Relaxed point defects in Al2CuNi (Fm-3m)

Each is one defect in a periodic cell, named by the atoms that it adds and removes. Nearby atoms may have rearranged, and its site needn't be the most stable one. Unless it was free, the lattice is the bulk crystal's, which may come from another functional.

One Cu vacancy (Al32Cu15Ni16), relaxed in r2SCAN:
63
Lattice="-5.8089 5.8089 -5.8089 5.8089 5.8089 -5.8089 5.8089 -5.8089 -5.8089" pbc="T T T"
Al 4.35 4.35 -13.067
Cu 2.885 2.885 -11.618
Ni 5.809 2.904 -11.618
Ni 2.904 5.809 -11.618
Al 1.396 1.396 -10.221
Al 4.36 1.459 -10.159
Al 7.258 1.459 -10.159
Al 4.35 4.35 -10.168
Al 1.459 4.36 -10.159
Al 1.459 7.258 -10.159
Ni 0 0 -8.689
Cu 2.885 0 -8.733
Ni 5.809 0 -8.713
Cu 8.733 0 -8.733
Cu 0 2.885 -8.733
Ni 2.904 2.904 -8.713
Cu 5.809 2.924 -8.694
Ni 0 5.809 -8.713
Cu 2.924 5.809 -8.694
Cu 0 8.733 -8.733
Al 1.459 -1.459 -7.258
Al 4.35 -1.449 -7.268
Al 7.268 -1.449 -7.268
Al 4.35 1.449 -7.268
Al 7.268 1.449 -7.268
Al -1.459 1.459 -7.258
Al 1.459 1.459 -7.258
Al -1.449 4.35 -7.268
Al 1.449 4.35 -7.268
Al -1.449 7.268 -7.268
Al 1.449 7.268 -7.268
Al 4.413 4.413 -7.205
Cu 2.924 -2.924 -5.809
Ni 5.809 -2.88 -5.809
Cu 0 0 -5.809
Ni 2.904 0 -5.809
Cu 5.809 0 -5.809
Cu -2.924 2.924 -5.809
Ni 0 2.904 -5.809
Cu 2.924 2.924 -5.809
Ni 5.809 2.88 -5.809
Ni -2.88 5.809 -5.809
Cu 0 5.809 -5.809
Ni 2.88 5.809 -5.809
Al 4.413 -4.413 -4.413
Al 1.459 -1.459 -4.36
Al -1.459 1.459 -4.36
Al 1.459 1.459 -4.36
Al -4.413 4.413 -4.413
Al 4.413 4.413 -4.413
Al 4.35 -1.449 -4.35
Al 4.35 1.449 -4.35
Al -1.449 4.35 -4.35
Al 1.449 4.35 -4.35
Ni 2.904 -2.904 -2.904
Ni 0 0 -2.929
Cu 2.885 0 -2.885
Ni -2.904 2.904 -2.904
Cu 0 2.885 -2.885
Ni 2.904 2.904 -2.904
Al 1.396 -1.396 -1.396
Al -1.396 1.396 -1.396
Al 1.396 1.396 -1.396
